Relaxed structures from a DFT study of a Si dangling bond (backed by three C) near the interface of SiO2 on 4H-SiC(1-100)

They can include metastable forms and reference structures, such as a clean host or a free molecule. Learned potentials proposed many of the starting structures, and made any amorphous part.

A periodic cell (C80H3O69Si112, charge +1), relaxed in r2SCAN:
264
Lattice="12.3112 0 0 0 10.0772 0 -0.1149 0.7693 25.09" pbc="T T T"
C 4.605 7.215 0.148
Si 7.597 5.177 0.16
Si 4.526 5.301 0.158
C 7.781 7.07 0.179
C 1.506 7.215 0.221
H 3.042 10.063 0.164
Si 1.499 5.33 0.274
Si 10.718 5.287 0.543
C 10.749 7.099 0.542
C 6.07 4.599 1.039
Si 6.162 7.802 1.033
Si 6.093 2.712 1.12
Si 12.29 2.669 1.126
Si 3.03 2.812 1.111
C 9.145 4.557 1.075
C 12.288 4.568 1.089
Si 3.069 7.798 1.128
C 6.169 9.682 1.147
Si 9.19 2.701 1.199
C 3.031 4.707 1.168
Si 0.028 7.832 1.177
Si 9.171 7.821 1.204
C 3.047 9.665 1.189
C 9.184 9.692 1.185
C 12.253 9.689 1.192
Si 1.512 0.239 2.043
Si 4.595 0.233 2.017
C 1.523 2.132 2.012
C 4.553 2.131 1.992
C 7.636 2.122 2.05
Si 7.656 0.227 2.09
Si 10.729 0.218 2.095
C 10.745 2.114 2.054
C 6.155 7.147 2.833
Si 6.107 5.248 2.865
Si 12.288 5.249 2.938
Si 3.048 5.285 2.934
Si 9.169 5.255 2.923
C -0.014 7.147 2.929
C 9.2 7.15 2.944
C 3.057 7.172 2.909
Si 1.511 2.739 3.807
Si 4.572 2.741 3.791
Si 7.652 2.734 3.82
Si 10.742 2.734 3.825
C 1.507 4.629 3.815
C 4.584 4.632 3.792
C 7.642 4.623 3.784
C 10.729 4.628 3.789
Si 1.524 7.787 3.827
Si 4.606 7.785 3.778
Si 7.656 7.774 3.816
Si 10.75 7.771 3.833
C 1.505 9.673 3.815
C 4.597 9.673 3.796
C 7.665 9.66 3.841
C 10.738 9.656 3.846
Si 3.051 0.217 4.699
Si 6.122 0.219 4.71
Si 9.203 0.214 4.733
Si 12.283 0.218 4.722
C 3.043 2.114 4.687
C 6.113 2.112 4.681
C 9.201 2.112 4.704
C 12.28 2.116 4.698
Si 1.502 5.258 5.608
Si 4.587 5.256 5.577
Si 7.656 5.256 5.583
Si 10.736 5.257 5.591
C 7.664 7.147 5.583
C 10.746 7.146 5.597
C 1.511 7.152 5.6
C 4.599 7.153 5.561
Si 3.04 2.733 6.468
Si 6.122 2.732 6.457
Si 9.207 2.733 6.489
Si 12.273 2.735 6.482
C 3.048 4.624 6.48
C 6.118 4.619 6.454
C 9.203 4.623 6.469
C 12.266 4.625 6.485
Si 3.059 7.771 6.481
Si 6.13 7.773 6.474
Si 9.205 7.772 6.489
Si 12.279 7.772 6.502
C 3.046 9.659 6.474
C 6.129 9.66 6.476
C 9.211 9.66 6.497
C 12.279 9.659 6.491
C 4.585 2.104 7.321
C 7.662 2.107 7.348
C 1.494 2.106 7.351
C 10.747 2.115 7.39
Si 1.505 10.288 7.376
Si 4.587 10.286 7.357
Si 7.669 10.29 7.373
Si 10.749 10.293 7.397
Si 6.119 5.248 8.232
C 6.141 7.141 8.239
Si 3.05 5.247 8.278
Si 9.206 5.253 8.261
Si 12.258 5.25 8.28
C 3.059 7.142 8.264
C 9.208 7.146 8.261
C 12.271 7.143 8.281
Si 1.484 2.72 9.129
Si 4.59 2.727 9.081
Si 7.661 2.73 9.124
C 1.486 4.61 9.144
C 7.653 4.618 9.093
Si 4.62 7.754 9.145
C 4.594 9.638 9.12
C 7.678 9.656 9.143
Si 10.748 2.735 9.188
C 4.604 4.616 9.161
C 10.724 4.627 9.205
Si 1.51 7.765 9.155
Si 7.673 7.771 9.153
Si 10.728 7.771 9.185
C 1.499 9.652 9.153
C 10.753 9.66 9.174
C 3.049 2.068 9.912
C 6.106 2.091 9.958
C 9.193 2.1 10.022
Si 3.058 10.248 10.011
Si 6.126 10.284 9.999
C -0.019 2.117 10.107
Si -0.026 10.29 10.089
Si 9.214 10.294 10.052
Si 7.644 5.253 10.847
Si 1.48 5.253 10.92
C 1.514 7.144 10.932
C 4.662 7.132 10.929
C 7.678 7.152 10.936
Si 4.644 5.238 10.983
Si 10.715 5.276 11.02
C 10.708 7.169 10.99
Si 3.033 2.716 11.614
Si 6.063 2.693 11.717
C 3.03 4.604 11.745
Si 9.206 2.701 11.8
C 9.118 4.578 11.776
Si 3.107 7.714 11.777
Si -0.035 7.777 11.816
Si 6.172 7.818 11.838
C 3.072 9.585 11.791
C 6.136 9.691 11.766
C 9.218 9.71 11.841
Si -0.019 2.768 11.931
C 6.203 4.567 11.857
C -0.049 4.663 11.927
Si 9.173 7.834 11.879
C -0.022 9.641 11.886
C 4.511 2.105 12.592
C 7.599 2.131 12.634
C 1.608 2.063 12.65
C 10.731 2.099 12.722
Si 1.567 10.235 12.691
Si 4.588 10.291 12.655
Si 7.645 10.342 12.683
Si 10.759 10.302 12.801
O 8.692 4.963 13.147
O 3.279 6.94 13.23
O 12.222 7.11 13.316
Si 7.149 4.465 13.526
Si 2.986 5.348 13.456
O 6.385 7.506 13.467
O 8.975 7.575 13.511
Si 0.072 5.512 13.62
H 10.663 2.495 13.746
O 7.303 2.852 13.886
O 2.116 2.537 13.951
Si 3.761 2.784 14.13
H 4.623 9.83 14.059
O 1.557 5.263 14.197
O 1.733 9.722 14.22
O 7.608 9.729 14.198
O 3.999 4.412 14.331
Si 7.659 8.099 14.347
O 10.818 9.82 14.37
O 11.377 5.064 14.803
O 6.644 5.133 14.873
O 4.194 2.068 15.488
O 2.813 7.737 15.736
Si 1.773 8.989 15.657
O 7.667 7.814 15.944
O 0.253 8.49 15.94
Si 11.204 9.38 15.888
Si 11.333 4.647 16.367
Si 6.105 5.146 16.394
O 11.026 3.058 16.472
O 5.08 6.401 16.486
O 9.992 8.624 16.618
O 11.542 0.579 16.803
Si 3.987 7.516 16.844
O 2.28 10.085 16.755
Si 4.191 2.819 16.922
O 5.478 3.768 16.963
O 2.943 3.835 17.091
O 0.447 4.91 17.129
O 10.118 5.4 17.101
O 4.625 9.012 17.13
O 7.417 5.237 17.287
Si 8.545 8.302 17.257
Si 11.698 1.993 17.488
Si 3.576 10.136 17.738
O 0.922 2.411 17.773
Si 1.527 3.916 17.84
O 4.166 1.557 17.946
Si 8.798 5.482 18.029
O 7.874 9.593 18.03
O 3.228 7.091 18.223
O 8.695 7.093 18.364
O 11.004 2.04 18.948
O 8.879 4.314 19.18
O 3.157 9.575 19.208
O 1.808 4.357 19.371
Si 3.324 7.996 19.563
Si 8.031 10.128 19.577
O 7.901 1.708 19.807
O 9.547 9.658 19.908
O 4.8 7.753 20.158
Si 8.551 3.173 20.319
O 11.781 8.147 20.314
Si 11.282 2.123 20.543
O 2.132 7.557 20.539
O 6.996 9.255 20.523
Si 1.208 4.323 20.864
Si 10.78 9.31 20.869
O 0.196 3.069 20.993
O 9.902 2.751 21.119
O 0.391 5.716 21.108
Si 0.645 7.315 21.092
Si 6.086 8.008 21.081
O 11.573 10.703 21.11
O 6.876 6.589 21.22
O 7.701 4.055 21.432
O 2.443 4.123 21.934
Si 7.724 5.531 22.109
O 9.209 6.253 22.216
O 10.106 8.77 22.249
O 0.585 7.914 22.597
O 5.514 8.28 22.567
Si 9.431 7.604 23.068
O 2.947 8.971 23.084
Si 2.756 4.517 23.467
Si 1.425 8.815 23.626
Si 4.481 8.929 23.601
O 4.105 5.431 23.739
O 7.303 5.46 23.692
O 0.778 10.323 23.681
O 4.979 10.494 23.71
O 10.499 0.82 23.915
O 7.649 0.885 23.852
O 1.478 5.454 23.872
O 8.149 8.205 23.891
O 10.582 7.102 24.223
Si 6.17 1.131 24.537
Si 11.993 1.058 24.558
Si 9.068 1.204 24.593
O 2.856 3.282 24.557
O -0.109 2.682 24.732
O 5.966 2.743 24.728
O 9.094 2.831 24.786

A periodic cell (C80H3O69Si112, charge +1), relaxed in HSE06:
264
Lattice="12.3112 0 0 0 10.0772 0 -0.1149 0.7693 25.09" pbc="T T T"
Si 7.597 5.171 0.17
Si 4.524 5.293 0.169
C 7.786 7.064 0.185
C 1.506 7.207 0.234
C 4.608 7.207 0.157
H 3.044 10.053 0.175
Si 1.499 5.323 0.289
C 10.747 7.089 0.538
Si 10.717 5.279 0.571
C 6.069 4.59 1.048
Si 6.167 7.79 1.043
Si 6.094 2.702 1.133
Si 12.29 2.657 1.139
Si 3.03 2.806 1.12
C 9.142 4.548 1.089
C 12.288 4.558 1.102
Si 3.071 7.787 1.138
Si 9.19 2.691 1.214
C 3.031 4.699 1.179
Si 0.026 7.82 1.187
Si 9.173 7.808 1.219
C 3.048 9.655 1.199
C 6.171 9.672 1.16
C 9.184 9.682 1.201
C 12.252 9.679 1.207
Si 4.596 0.222 2.026
C 1.525 2.122 2.02
C 4.552 2.121 1.999
Si 1.513 0.229 2.052
Si 7.657 0.217 2.102
Si 10.729 0.209 2.106
C 7.636 2.113 2.059
C 10.746 2.104 2.063
C 6.156 7.137 2.841
Si 6.106 5.239 2.871
Si 9.167 5.245 2.932
Si 12.289 5.24 2.945
Si 3.048 5.276 2.943
C -0.014 7.137 2.935
C 3.057 7.162 2.917
C 9.2 7.139 2.955
Si 1.512 2.729 3.811
Si 4.572 2.731 3.794
Si 7.652 2.725 3.826
Si 10.743 2.725 3.83
C 1.508 4.619 3.821
C 4.585 4.622 3.796
C 7.641 4.613 3.79
C 10.728 4.619 3.793
Si 1.523 7.776 3.832
Si 4.608 7.775 3.782
Si 7.656 7.763 3.822
Si 10.751 7.761 3.839
C 7.666 9.649 3.849
C 1.505 9.663 3.821
C 4.598 9.662 3.802
C 10.739 9.646 3.853
Si 3.052 0.207 4.701
Si 6.122 0.209 4.712
Si 9.203 0.204 4.736
Si 12.283 0.208 4.725
C 3.043 2.103 4.687
C 6.112 2.102 4.681
C 9.202 2.103 4.705
C 12.281 2.106 4.699
Si 1.502 5.248 5.61
Si 4.587 5.247 5.578
Si 7.656 5.246 5.585
Si 10.736 5.248 5.592
C 1.512 7.141 5.602
C 4.599 7.143 5.563
C 7.664 7.137 5.586
C 10.747 7.136 5.6
Si 3.04 2.723 6.465
Si 6.122 2.722 6.454
Si 9.208 2.723 6.487
Si 12.274 2.725 6.479
C 3.048 4.614 6.479
C 6.118 4.609 6.452
C 9.203 4.613 6.467
C 12.265 4.615 6.483
Si 3.06 7.76 6.481
Si 6.13 7.763 6.473
Si 9.206 7.762 6.488
Si 12.28 7.761 6.501
C 3.046 9.649 6.473
C 9.212 9.65 6.497
C 12.28 9.649 6.491
C 6.129 9.65 6.475
C 1.494 2.096 7.345
C 4.585 2.094 7.314
C 7.662 2.096 7.341
C 10.748 2.104 7.384
Si 1.505 10.278 7.372
Si 4.587 10.276 7.352
Si 7.67 10.28 7.369
Si 10.75 10.283 7.394
Si 6.119 5.239 8.227
C 6.142 7.131 8.235
Si 3.049 5.237 8.274
Si 9.207 5.243 8.255
Si 12.257 5.24 8.275
C 3.06 7.131 8.261
C 9.209 7.135 8.257
C 12.271 7.133 8.278
Si 1.483 2.709 9.119
Si 4.59 2.717 9.07
Si 7.661 2.72 9.114
C 1.485 4.6 9.136
C 7.653 4.608 9.082
Si 4.62 7.744 9.138
Si 1.51 7.755 9.148
Si 7.673 7.761 9.145
C 1.499 9.641 9.146
C 4.595 9.628 9.112
C 7.68 9.646 9.135
Si 10.749 2.725 9.178
C 4.604 4.606 9.152
C 10.724 4.617 9.198
Si 10.728 7.761 9.178
C 10.755 9.65 9.167
C 3.049 2.057 9.896
C 6.107 2.081 9.943
C 9.194 2.091 10.007
Si 3.058 10.237 10
Si 6.127 10.275 9.985
Si 9.215 10.286 10.04
C -0.018 2.106 10.095
Si -0.025 10.279 10.081
Si 7.645 5.244 10.833
Si 1.477 5.242 10.908
C 1.513 7.133 10.922
C 4.665 7.122 10.919
C 7.678 7.143 10.925
Si 4.645 5.229 10.969
Si 10.712 5.265 11.01
C 10.706 7.159 10.98
Si 3.032 2.706 11.596
Si 6.064 2.684 11.698
C 3.03 4.594 11.726
C 6.138 9.687 11.748
Si 9.207 2.692 11.783
C 6.203 4.557 11.838
C 9.115 4.572 11.771
Si 3.108 7.703 11.762
Si -0.036 7.764 11.803
Si 6.175 7.814 11.825
C 3.074 9.575 11.777
C 9.22 9.705 11.828
Si -0.016 2.756 11.913
C -0.051 4.652 11.914
Si 9.171 7.829 11.864
C -0.02 9.63 11.877
C 1.612 2.056 12.638
C 4.511 2.099 12.573
C 7.6 2.128 12.62
Si 4.59 10.287 12.635
C 10.733 2.091 12.703
Si 1.572 10.227 12.679
Si 7.646 10.34 12.661
Si 10.761 10.296 12.788
O 8.688 4.952 13.122
O 3.279 6.927 13.21
O 12.215 7.094 13.299
Si 2.982 5.339 13.433
Si 7.149 4.454 13.503
O 6.39 7.513 13.452
O 8.972 7.575 13.494
Si 0.071 5.5 13.607
H 10.666 2.486 13.725
O 2.116 2.534 13.917
O 7.31 2.843 13.855
H 4.63 9.834 14.039
Si 3.756 2.782 14.108
O 1.557 5.256 14.173
O 1.748 9.718 14.207
O 7.609 9.733 14.176
O 3.991 4.406 14.308
Si 7.662 8.108 14.328
O 10.823 9.825 14.36
O 6.626 5.12 14.842
O 11.392 5.054 14.804
O 4.184 2.076 15.47
Si 1.785 8.991 15.646
O 2.819 7.735 15.731
O 7.676 7.833 15.925
O 0.262 8.505 15.927
Si 11.21 9.386 15.877
Si 11.348 4.639 16.366
Si 6.108 5.14 16.368
O 11.037 3.054 16.471
O 5.086 6.393 16.477
O 10.001 8.628 16.607
O 2.299 10.079 16.743
O 11.539 0.58 16.797
Si 3.994 7.51 16.833
Si 4.201 2.814 16.909
O 5.484 3.765 16.944
O 2.954 3.82 17.111
O 0.46 4.895 17.132
O 10.136 5.387 17.106
O 4.638 9.001 17.112
O 7.434 5.229 17.236
Si 8.553 8.305 17.242
Si 11.704 1.989 17.487
Si 3.599 10.128 17.719
O 0.928 2.401 17.77
Si 1.534 3.901 17.848
O 4.196 1.544 17.919
Si 8.799 5.475 18.004
O 7.891 9.589 18.031
O 3.242 7.093 18.215
O 8.694 7.084 18.333
O 11.017 2.035 18.947
O 8.852 4.312 19.16
O 3.186 9.577 19.191
O 1.805 4.338 19.38
Si 3.331 8 19.552
Si 8.023 10.128 19.578
O 7.893 1.709 19.805
O 9.53 9.655 19.937
O 4.795 7.739 20.165
Si 8.538 3.18 20.307
O 11.774 8.159 20.336
Si 11.274 2.131 20.542
O 2.123 7.584 20.516
O 6.976 9.258 20.511
Si 1.205 4.323 20.872
Si 10.768 9.316 20.889
O 0.182 3.08 21.002
O 9.894 2.766 21.098
O 0.407 5.727 21.101
Si 0.65 7.327 21.091
Si 6.077 8.012 21.083
O 11.552 10.714 21.121
O 6.879 6.604 21.24
O 7.701 4.071 21.425
O 2.433 4.122 21.948
Si 7.723 5.538 22.12
O 9.206 6.258 22.241
O 10.103 8.767 22.269
O 0.606 7.908 22.601
O 5.503 8.294 22.564
Si 9.427 7.605 23.09
O 2.948 8.983 23.109
Si 2.75 4.513 23.482
Si 1.427 8.812 23.64
Si 4.482 8.932 23.614
O 7.306 5.457 23.702
O 0.768 10.311 23.698
O 4.986 10.49 23.729
O 4.097 5.426 23.753
O 10.496 0.816 23.938
O 7.653 0.882 23.873
O 1.474 5.446 23.89
O 8.147 8.196 23.918
O 10.572 7.115 24.26
Si 11.99 1.049 24.576
Si 6.175 1.125 24.555
Si 9.069 1.199 24.615
O 2.855 3.279 24.569
O -0.11 2.67 24.749
O 5.969 2.733 24.744
O 9.095 2.823 24.803

A periodic cell (C80H3O69Si112, net moment 1 μB), relaxed in HSE06:
264
Lattice="12.3112 0 0 0 10.0772 0 -0.1149 0.7693 25.09" pbc="T T T"
Si 7.618 5.169 0.199
Si 4.527 5.282 0.185
C 7.771 7.073 0.209
C 4.61 7.195 0.165
H 3.038 10.031 0.186
Si 1.481 5.298 0.318
C 1.491 7.187 0.251
Si 10.732 5.174 0.396
C 10.747 7.055 0.394
Si 3.027 2.789 1.13
C 9.138 4.539 1.145
C 6.071 4.58 1.065
Si 3.06 7.765 1.139
Si 6.17 7.773 1.062
Si 12.294 2.649 1.163
Si 6.096 2.694 1.15
Si 9.184 2.696 1.239
C 12.3 4.535 1.168
C 3.033 4.682 1.192
Si 9.214 7.764 1.216
Si 12.286 7.766 1.202
C 3.045 9.633 1.209
C 12.238 9.643 1.209
C 6.169 9.657 1.174
C 9.191 9.659 1.198
Si 4.594 0.206 2.032
C 1.528 2.092 2.036
C 4.55 2.105 2.012
Si 1.502 0.199 2.051
Si 7.664 0.194 2.103
Si 10.724 0.19 2.108
C 7.632 2.089 2.079
C 10.744 2.084 2.08
Si 6.11 5.221 2.883
Si 9.18 5.217 2.926
Si 12.28 5.206 2.95
C 3.055 7.142 2.926
C 6.151 7.12 2.86
Si 3.044 5.255 2.954
C 9.208 7.112 2.961
C 12.289 7.104 2.955
Si 1.512 2.71 3.819
Si 4.57 2.713 3.802
Si 7.651 2.71 3.836
Si 10.742 2.707 3.839
C 1.51 4.6 3.844
C 4.584 4.604 3.81
C 7.642 4.598 3.81
C 10.727 4.594 3.818
Si 7.664 7.739 3.82
Si 10.749 7.735 3.844
Si 1.516 7.75 3.832
Si 4.605 7.755 3.788
C 1.501 9.638 3.828
C 4.596 9.644 3.811
C 7.668 9.627 3.856
C 10.737 9.624 3.861
Si 3.048 0.188 4.702
Si 6.123 0.19 4.712
Si 9.204 0.185 4.738
Si 12.281 0.188 4.726
C 3.043 2.083 4.701
C 6.111 2.083 4.693
C 9.2 2.082 4.719
C 12.281 2.085 4.711
Si 1.503 5.229 5.618
Si 4.586 5.23 5.585
Si 7.656 5.229 5.59
Si 10.736 5.228 5.597
C 1.511 7.123 5.612
C 4.597 7.126 5.574
C 7.666 7.121 5.594
C 10.745 7.118 5.614
Si 3.04 2.708 6.47
Si 6.121 2.707 6.459
Si 9.207 2.708 6.491
Si 12.274 2.709 6.483
C 3.05 4.599 6.495
C 6.117 4.594 6.466
C 9.203 4.598 6.481
C 12.266 4.599 6.497
Si 3.058 7.744 6.484
Si 6.131 7.748 6.475
Si 9.206 7.746 6.492
Si 12.279 7.745 6.504
C 3.045 9.633 6.48
C 6.129 9.635 6.482
C 9.212 9.634 6.505
C 12.279 9.633 6.499
C 4.585 2.08 7.324
C 7.661 2.082 7.35
C 1.494 2.082 7.355
C 10.748 2.09 7.394
Si 1.504 10.264 7.374
Si 4.586 10.262 7.353
Si 7.669 10.266 7.37
Si 10.75 10.268 7.395
Si 6.119 5.227 8.232
C 6.142 7.119 8.242
Si 3.05 5.225 8.28
Si 9.207 5.23 8.26
Si 12.258 5.228 8.28
C 3.059 7.119 8.269
C 9.209 7.123 8.267
C 12.271 7.12 8.287
Si 1.484 2.699 9.122
Si 4.59 2.706 9.074
Si 7.661 2.71 9.116
C 1.485 4.589 9.145
C 7.653 4.597 9.091
Si 4.62 7.733 9.14
Si 7.673 7.75 9.147
C 4.593 9.617 9.118
C 7.679 9.635 9.14
Si 10.75 2.715 9.181
C 4.605 4.596 9.163
C 10.725 4.607 9.207
Si 1.511 7.744 9.151
Si 10.728 7.75 9.182
C 1.499 9.631 9.153
C 10.755 9.639 9.173
C 3.049 2.047 9.904
C 6.107 2.071 9.949
C 9.193 2.081 10.012
Si 3.058 10.228 10.004
Si 6.127 10.266 9.985
Si 9.215 10.276 10.04
C -0.017 2.098 10.102
Si -0.025 10.271 10.082
Si 7.646 5.236 10.835
Si 1.478 5.235 10.912
C 1.515 7.126 10.928
C 4.664 7.114 10.924
C 7.678 7.135 10.93
Si 4.645 5.221 10.973
Si 10.713 5.258 11.013
C 10.707 7.152 10.988
Si 3.032 2.699 11.6
Si 6.065 2.677 11.699
C 3.03 4.587 11.732
Si 9.207 2.687 11.782
C 6.205 4.55 11.843
C 9.116 4.565 11.774
Si 3.108 7.696 11.766
Si -0.034 7.761 11.804
Si 6.174 7.807 11.824
C 3.073 9.569 11.786
C 6.137 9.681 11.75
C 9.22 9.698 11.829
Si -0.015 2.752 11.917
C -0.05 4.648 11.921
Si 9.171 7.822 11.866
C -0.019 9.626 11.881
C 1.613 2.051 12.645
C 4.512 2.094 12.576
C 7.601 2.123 12.622
Si 4.591 10.282 12.638
C 10.732 2.088 12.704
Si 1.57 10.222 12.685
Si 7.647 10.335 12.658
Si 10.76 10.293 12.785
O 8.692 4.944 13.126
O 3.278 6.923 13.218
O 12.229 7.099 13.303
Si 2.983 5.334 13.435
Si 7.152 4.446 13.503
O 6.384 7.51 13.452
O 8.967 7.571 13.496
Si 0.076 5.505 13.609
H 10.664 2.479 13.728
O 2.12 2.528 13.924
O 7.313 2.836 13.86
H 4.631 9.832 14.043
Si 3.76 2.781 14.109
O 1.559 5.249 14.178
O 1.738 9.719 14.217
O 7.607 9.732 14.173
O 3.995 4.404 14.308
Si 7.655 8.107 14.324
O 10.822 9.834 14.359
O 6.633 5.119 14.839
O 11.392 5.088 14.809
O 4.194 2.087 15.474
O 2.797 7.74 15.746
Si 1.77 9.003 15.663
O 7.658 7.837 15.918
Si 11.191 9.419 15.886
O 0.242 8.535 15.953
Si 11.348 4.683 16.375
Si 6.116 5.16 16.364
O 5.085 6.409 16.45
O 11.027 3.1 16.463
O 9.963 8.683 16.602
O 11.518 0.625 16.79
Si 3.999 7.526 16.826
O 2.298 10.091 16.754
Si 4.209 2.837 16.908
O 5.496 3.785 16.945
O 2.967 3.851 17.103
O 0.465 4.925 17.138
O 10.144 5.452 17.107
O 4.641 9.023 17.075
O 7.442 5.264 17.229
Si 8.511 8.359 17.233
Si 11.706 2.035 17.472
O 0.943 2.422 17.71
Si 3.613 10.144 17.711
Si 1.543 3.921 17.84
O 4.202 1.565 17.915
Si 8.801 5.533 18.004
O 7.791 9.641 17.97
O 3.283 7.108 18.221
O 8.671 7.141 18.326
O 11.05 2.134 18.936
O 8.869 4.372 19.151
O 3.234 9.595 19.188
O 1.816 4.324 19.377
Si 8.022 10.209 19.507
Si 3.367 8.017 19.56
O 9.589 9.793 19.648
O 7.891 1.792 19.787
O 4.841 7.758 20.16
Si 8.555 3.258 20.318
O 11.723 8.182 20.347
Si 11.282 2.168 20.537
O 2.108 7.628 20.468
O 7.013 9.327 20.477
Si 10.681 9.375 20.758
Si 1.212 4.345 20.874
O 0.197 3.097 21.019
O 0.415 5.754 21.048
O 11.524 0.654 21.066
O 9.907 2.807 21.089
Si 0.636 7.361 21.066
Si 6.127 8.075 21.084
O 6.983 6.705 21.274
O 7.787 4.189 21.444
O 2.436 4.15 21.952
O 9.7 8.925 21.951
Si 7.817 5.644 22.191
O 9.274 6.381 22.429
O 5.49 8.354 22.536
O 0.64 7.904 22.575
Si 9.404 7.867 23.102
O 2.938 8.981 23.14
Si 2.742 4.514 23.499
Si 4.476 8.936 23.626
O 7.295 5.468 23.728
Si 1.407 8.797 23.658
O 0.761 10.305 23.701
O 4.091 5.423 23.766
O 4.97 10.498 23.756
O 7.646 0.9 23.882
O 10.488 0.87 23.913
O 1.46 5.429 23.912
O 8.025 8.232 23.929
O 10.674 8.135 24.077
Si 11.978 1.036 24.581
Si 6.172 1.121 24.573
Si 9.067 1.208 24.622
O 2.855 3.27 24.575
O -0.097 2.652 24.778
O 5.959 2.728 24.764
O 9.078 2.828 24.829
